Relaxed structures: ZrW2O8

In ZrW2O8, one Zr atom in 4 was replaced by La, Hf or Ta. All runs used one cell of 44 atoms, in which the atoms and the lattice relaxed.

ZrW2O8 (Pmn21), relaxed in r2SCAN:
{"group": "Pmn2_1", "cell": {"a": 5.931, "b": 7.301, "c": 9.2}, "sites": [["O", "2a", 0, 0.1288, 0.2122], ["O", "2a", 0, 0.2868, 0.5009], ["O", "2a", 0, 0.3404, 0.7916], ["O", "2a", 0, 0.7151, 0.7889], ["O", "4b", 0.2427, 0.9507, 0.4491], ["O", "4b", 0.2433, 0.4191, 0.068], ["W", "2a", 0, 0.0838, 0.4025], ["W", "2a", 0, 0.5364, 0.6683], ["Zr", "2a", 0, 0.2381, 0.9982]]}

ZrW2O8 (Pmn21), relaxed in PBEsol:
{"group": "Pmn2_1", "cell": {"a": 5.925, "b": 7.291, "c": 9.192}, "sites": [["O", "2a", 0, 0.2859, 0.2887], ["O", "2a", 0, 0.6606, 0.2919], ["O", "2a", 0, 0.7123, 0.0028], ["O", "2a", 0, 0.8695, 0.7122], ["O", "4b", 0.2424, 0.5814, 0.5673], ["O", "4b", 0.2433, 0.049, 0.9493], ["W", "2a", 0, 0.4651, 0.1671], ["W", "2a", 0, 0.9156, 0.9029], ["Zr", "2a", 0, 0.7619, 0.4979]]}

ZrW2O8 (Pmn21), relaxed in r2SCAN+rVV10:
{"group": "Pmn2_1", "cell": {"a": 5.917, "b": 7.263, "c": 9.173}, "sites": [["O", "2a", 0, 0.1272, 0.2115], ["O", "2a", 0, 0.2921, 0.499], ["O", "2a", 0, 0.3376, 0.7899], ["O", "2a", 0, 0.7149, 0.7906], ["O", "4b", 0.2426, 0.4183, 0.0682], ["O", "4b", 0.243, 0.9533, 0.4506], ["W", "2a", 0, 0.0862, 0.4027], ["W", "2a", 0, 0.5364, 0.6682], ["Zr", "2a", 0, 0.2368, 0.9975]]}

La substituting for Zr in ZrW2O8 (Pmn21), 1 in 4, spin-polarized, relaxed in r2SCAN:
44
Lattice="-6.0486 7.3067 0.0139 -6.0486 -7.3067 -0.0139 6.0486 0.0173 9.3074" pbc="T T T"
O -7.528 3.13 0.586
O -4.569 3.13 0.586
O -7.595 -4.375 0.975
O -4.502 -4.375 0.975
W -2.92 -3.846 1.627
W -3.128 3.461 1.641
O -6.049 0.97 1.897
O 0 0.838 2.197
O -2.909 -2.35 2.675
O -3.14 4.957 2.689
O -2.726 -5.092 2.818
O -3.323 2.215 2.832
W -6.049 0.639 3.655
W 0 0.638 3.939
O -7.496 -0.322 4.117
O -4.601 -0.322 4.117
O -1.482 -0.278 4.366
O 1.482 -0.278 4.366
O -6.049 2.138 4.526
Zr -3.033 -1.675 4.62
Zr -3.016 5.632 4.633
O 0 2.194 4.733
O -1.552 -3.014 5.144
O -4.51 -2.983 5.215
O -4.497 4.293 5.158
O -1.539 4.324 5.229
W 0 -3.298 6.046
W 0 4.034 6.149
O -2.958 -1.038 6.637
O 2.958 -1.038 6.637
O 0 -4.71 7.148
O 0 -1.976 7.16
O 0 5.397 7.19
O 0 2.678 7.378
W -2.736 -0.772 8.389
W 2.736 -0.772 8.389
O -1.402 0.375 8.736
O 1.402 0.375 8.736
O -4.18 0.038 8.969
O 4.18 0.038 8.969
La 0 -5.841 9.173
Zr 0 1.846 9.246
O -2.626 -2.28 9.287
O 2.626 -2.28 9.287

La substituting for Zr in ZrW2O8 (Pmn21), 1 in 4, spin-polarized, relaxed in PBEsol:
44
Lattice="-6.0191 7.3088 0.0262 -6.0191 -7.3088 -0.0262 6.0191 0.033 9.3167" pbc="T T T"
O -8.748 -2.247 0.035
O -3.29 -2.247 0.035
O -7.465 3.112 0.533
O -4.574 3.112 0.533
O -7.613 -4.366 1.062
O -4.425 -4.366 1.062
W -2.825 -3.842 1.644
W -3.194 3.467 1.671
O -6.019 0.976 1.867
O 0 0.762 2.191
O -2.816 -2.34 2.704
O -3.203 4.969 2.731
O -2.517 -5.068 2.837
O -3.502 2.241 2.863
W -6.019 0.679 3.629
W 0 0.642 3.943
O -7.452 -0.303 4.095
O -4.586 -0.303 4.095
O -1.486 -0.247 4.417
O 1.486 -0.247 4.417
O -6.019 2.185 4.527
Zr -3.025 -1.652 4.619
Zr -2.994 5.656 4.645
O 0 2.237 4.67
O -4.481 -2.971 5.191
O -1.55 -2.992 5.157
O -4.469 4.317 5.183
O -1.538 4.338 5.217
W 0 -3.352 6.029
W 0 3.999 6.128
O -2.964 -1.063 6.645
O 2.964 -1.063 6.645
O 0 -4.806 7.089
O 0 -2.096 7.232
O 0 5.319 7.229
O 0 2.604 7.319
W -2.8 -0.735 8.398
W 2.8 -0.735 8.398
O -1.423 0.366 8.739
O 1.423 0.366 8.739
O -4.236 0.14 8.91
O 4.236 0.14 8.91
Zr 0 1.829 9.205
La 0 -5.671 9.254

La substituting for Zr in ZrW2O8 (Pmn21), 1 in 4, spin-polarized, relaxed in r2SCAN+rVV10:
44
Lattice="-6.0311 7.23 -0.0228 -6.0311 -7.23 0.0228 6.0311 -0.0295 9.1942" pbc="T T T"
O -7.533 3.148 0.521
O -4.53 3.148 0.521
O -7.555 -4.498 0.977
O -4.507 -4.498 0.977
W -2.956 -3.845 1.6
W -3.075 3.385 1.577
O -6.031 1.023 1.869
O 0 0.701 2.11
O -2.979 -2.325 2.614
O -3.052 4.905 2.591
O -2.668 -5.053 2.812
O -3.363 2.177 2.789
W -6.031 0.675 3.621
W 0 0.636 3.859
O -7.471 -0.291 4.082
O -4.591 -0.291 4.082
O -1.486 -0.244 4.345
O 1.486 -0.244 4.345
O -6.031 2.159 4.516
O 0 2.24 4.544
Zr -3.006 5.587 4.531
Zr -3.025 -1.643 4.554
O -1.548 -2.973 5.101
O -4.483 4.257 5.079
O -1.542 4.283 5.133
O -4.489 -2.947 5.156
W 0 -3.246 6.011
W 0 4.015 6.043
O -2.984 -1.033 6.579
O 2.984 -1.033 6.579
O 0 -4.631 7.148
O 0 -1.891 7.093
O 0 5.381 7.092
O 0 2.63 7.226
W -2.667 -0.866 8.326
W 2.667 -0.866 8.326
O -1.391 0.35 8.645
O 1.391 0.35 8.645
La 0 -6.017 9.009
O -4.117 -0.171 9.024
O 4.117 -0.171 9.024
O -2.442 -2.412 9.139
O 2.442 -2.412 9.139
Zr 0 1.827 9.108

Hf substituting for Zr in ZrW2O8 (Pmn21), 1 in 4, relaxed in r2SCAN:
44
Lattice="-5.9238 7.2954 -0.0006 -5.9238 -7.2954 0.0006 5.9238 -0.0008 9.1912" pbc="T T T"
O -8.898 -2.087 0.009
O -2.949 -2.087 0.009
O -7.358 -4.237 0.612
O -4.489 -4.237 0.612
O -7.367 3.056 0.625
O -4.481 3.056 0.625
W -2.97 -3.916 1.541
W -2.954 3.38 1.54
O 0 0.946 1.934
O -5.924 0.939 1.953
O -2.976 -5.224 2.647
O -2.948 2.072 2.646
O -2.971 -2.489 2.68
O -2.953 4.807 2.679
W -5.924 0.611 3.705
W 0 0.612 3.686
O -7.363 -0.36 4.132
O -4.484 -0.36 4.132
O -1.437 -0.362 4.116
O 1.437 -0.362 4.116
Zr -2.96 -1.741 4.58
O -5.924 2.094 4.61
O 0 2.09 4.597
Zr -2.964 5.555 4.58
O -4.402 -3.061 5.224
O -1.522 -3.059 5.232
O -4.402 4.237 5.232
O -1.522 4.234 5.223
W 0 3.909 6.145
W 0 -3.386 6.156
O -2.967 -0.933 6.546
O 2.967 -0.933 6.546
O 0 -4.817 7.289
O 0 -2.08 7.264
O 0 2.474 7.273
O 0 5.212 7.258
W -2.975 -0.604 8.297
W 2.975 -0.604 8.297
O -4.415 0.371 8.722
O -1.533 0.361 8.727
O 1.533 0.361 8.727
O 4.415 0.371 8.722
Hf 0 -5.558 9.18
Zr 0 1.733 9.177

Hf substituting for Zr in ZrW2O8 (Pmn21), 1 in 4, relaxed in PBEsol:
44
Lattice="-5.9189 7.2872 -0.0005 -5.9189 -7.2872 0.0005 5.9189 -0.0006 9.1842" pbc="T T T"
O -8.891 -2.091 0.026
O -2.947 -2.091 0.026
O -7.348 -4.233 0.606
O -4.489 -4.233 0.606
O -7.355 3.048 0.619
O -4.483 3.048 0.619
W -2.967 -3.901 1.53
W -2.952 3.386 1.53
O 0 0.955 1.935
O -5.919 0.949 1.951
O -2.973 -5.21 2.644
O -2.946 2.077 2.644
O -2.967 -2.479 2.681
O -2.952 4.809 2.68
W -5.919 0.615 3.704
W 0 0.616 3.689
O -7.361 -0.357 4.13
O -4.477 -0.357 4.13
O -1.439 -0.359 4.117
O 1.439 -0.359 4.117
Zr -2.958 -1.738 4.574
O -5.919 2.098 4.621
O 0 2.094 4.611
Zr -2.961 5.549 4.573
O -4.394 -3.054 5.213
O -1.526 -3.051 5.221
O -4.393 4.236 5.22
O -1.525 4.234 5.213
W 0 -3.392 6.14
W 0 3.895 6.13
O -2.964 -0.946 6.542
O 2.964 -0.946 6.542
O 0 5.2 7.25
O 0 -4.818 7.283
O 0 -2.085 7.255
O 0 2.466 7.271
W -2.971 -0.609 8.294
W 2.971 -0.609 8.294
O -4.413 0.368 8.717
O -1.527 0.357 8.721
O 1.527 0.357 8.721
O 4.413 0.368 8.717
Hf 0 -5.552 9.17
Zr 0 1.731 9.167

Hf substituting for Zr in ZrW2O8 (Pmn21), 1 in 4, relaxed in r2SCAN+rVV10:
44
Lattice="-5.9088 7.2588 -0.0005 -5.9088 -7.2588 0.0005 5.9088 -0.0007 9.1647" pbc="T T T"
O -7.336 -4.219 0.608
O -4.482 -4.219 0.608
O -7.344 3.034 0.627
O -4.474 3.034 0.627
W -2.964 -3.898 1.536
W -2.945 3.361 1.535
O -5.909 0.92 1.941
O 0 0.932 1.921
O -2.973 -5.199 2.654
O -2.965 -2.458 2.658
O -2.936 2.06 2.654
O -2.943 4.801 2.657
W -5.909 0.625 3.695
W 0 0.626 3.676
O -7.346 -0.34 4.134
O -4.471 -0.34 4.134
O -1.435 -0.343 4.115
O 1.435 -0.343 4.115
Zr -2.952 -1.723 4.56
O -5.909 2.122 4.577
O 0 2.117 4.567
Zr -2.956 5.536 4.56
O -4.387 -3.04 5.211
O -1.522 -3.038 5.22
O -4.387 4.221 5.219
O -1.522 4.219 5.211
W 0 -3.368 6.139
W 0 3.891 6.129
O -2.958 -0.917 6.52
O 2.958 -0.917 6.52
O 0 2.443 7.239
O 0 -4.812 7.252
O 0 -2.07 7.26
O 0 5.186 7.254
W -2.968 -0.618 8.273
W 2.968 -0.618 8.273
O -1.528 0.341 8.716
O 1.528 0.341 8.716
O -4.405 0.353 8.708
O 4.405 0.353 8.708
Hf 0 -5.538 9.146
Zr 0 1.715 9.145
O -2.969 -2.115 9.156
O 2.969 -2.115 9.156

Ta substituting for Zr in ZrW2O8 (Pmn21), 1 in 4, spin-polarized, relaxed in r2SCAN:
44
Lattice="-5.8972 7.278 -0.0158 -5.8972 -7.278 0.0158 5.8972 -0.0199 9.1587" pbc="T T T"
O -8.858 -2.092 0.011
O -2.937 -2.092 0.011
O -7.303 -4.284 0.547
O -4.492 -4.284 0.547
O -7.345 3.042 0.632
O -4.449 3.042 0.632
W -2.993 -3.921 1.528
W -2.905 3.357 1.513
O 0 0.978 1.85
O -5.897 0.951 1.97
O -3.039 -5.232 2.632
O -2.858 2.046 2.617
O -2.999 -2.492 2.672
O -2.898 4.786 2.656
W 0 0.617 3.618
W -5.897 0.619 3.717
O -1.426 -0.368 4.046
O 1.426 -0.368 4.046
O -7.334 -0.353 4.132
O -4.461 -0.353 4.132
Zr -2.951 5.539 4.549
Zr -2.946 -1.739 4.564
O -5.897 2.093 4.646
O 0 2.073 4.557
O -4.378 -3.061 5.225
O -1.504 -3.047 5.242
O -4.394 4.231 5.226
O -1.519 4.217 5.209
W 0 3.895 6.136
W 0 -3.412 6.168
O -2.955 -0.905 6.517
O 2.955 -0.905 6.517
O 0 2.45 7.245
O 0 -4.863 7.33
O 0 -2.129 7.302
O 0 5.198 7.253
W -2.991 -0.619 8.277
W 2.991 -0.619 8.277
O -4.447 0.365 8.708
O -1.551 0.356 8.711
O 1.551 0.356 8.711
O 4.447 0.365 8.708
Ta 0 -5.584 9.135
Zr 0 1.697 9.15

Ta substituting for Zr in ZrW2O8 (Pmn21), 1 in 4, spin-polarized, relaxed in PBEsol:
44
Lattice="-5.8895 7.2686 -0.0136 -5.8895 -7.2686 0.0136 5.8895 -0.0171 9.1552" pbc="T T T"
O -8.845 -2.099 0.022
O -2.934 -2.099 0.022
O -7.286 -4.279 0.533
O -4.493 -4.279 0.533
O -7.333 3.03 0.636
O -4.446 3.03 0.636
W -2.992 -3.899 1.518
W -2.898 3.369 1.505
O 0 0.994 1.852
O -5.89 0.956 1.969
O -3.053 -5.21 2.63
O -2.836 2.058 2.616
O -2.993 -2.476 2.669
O -2.897 4.793 2.656
W 0 0.627 3.622
W -5.89 0.62 3.719
O -1.427 -0.362 4.046
O 1.427 -0.362 4.046
O -7.329 -0.35 4.134
O -4.45 -0.35 4.134
Zr -2.952 5.532 4.548
Zr -2.938 -1.736 4.561
O 0 2.081 4.58
O -5.89 2.097 4.654
O -4.367 -3.052 5.215
O -1.506 -3.04 5.229
O -4.384 4.228 5.216
O -1.523 4.217 5.201
W 0 3.881 6.123
W 0 -3.42 6.154
O -2.949 -0.917 6.517
O 2.949 -0.917 6.517
O 0 5.187 7.244
O 0 -4.868 7.322
O 0 -2.138 7.299
O 0 2.445 7.251
W -2.987 -0.621 8.277
W 2.987 -0.621 8.277
O -4.448 0.365 8.702
O -1.549 0.355 8.712
O 1.549 0.355 8.712
O 4.448 0.365 8.702
Ta 0 -5.573 9.131
Zr 0 1.697 9.147

Ta substituting for Zr in ZrW2O8 (Pmn21), 1 in 4, spin-polarized, relaxed in r2SCAN+rVV10:
44
Lattice="-5.8823 7.2415 -0.0163 -5.8823 -7.2415 0.0163 5.8823 -0.0205 9.1333" pbc="T T T"
O -7.282 -4.266 0.532
O -4.482 -4.266 0.532
O -7.321 3.022 0.64
O -4.444 3.022 0.64
W -2.989 -3.902 1.522
W -2.893 3.339 1.505
O 0 0.974 1.841
O -5.882 0.93 1.959
O -3.047 -5.209 2.635
O -2.835 2.033 2.618
O -2.884 4.777 2.635
O -2.999 -2.464 2.651
W 0 0.633 3.609
W -5.882 0.63 3.709
O -1.423 -0.352 4.04
O 1.423 -0.352 4.04
O -7.318 -0.334 4.136
O -4.447 -0.334 4.136
Zr -2.938 -1.723 4.546
O 0 2.095 4.54
Zr -2.944 5.518 4.529
O -5.882 2.119 4.612
O -4.363 -3.041 5.214
O -1.504 -3.026 5.233
O -4.378 4.216 5.217
O -1.519 4.2 5.198
W 0 3.876 6.121
W 0 -3.391 6.155
O -2.942 -0.888 6.493
O 2.942 -0.888 6.493
O 0 2.422 7.217
O 0 5.174 7.247
O 0 -4.859 7.292
O 0 -2.117 7.302
W -2.983 -0.634 8.255
W 2.983 -0.634 8.255
O -4.439 0.344 8.691
O -1.548 0.338 8.703
O 1.548 0.338 8.703
O 4.439 0.344 8.691
Ta 0 -5.566 9.101
O -2.953 -2.139 9.127
O 2.953 -2.139 9.127
Zr 0 1.679 9.121
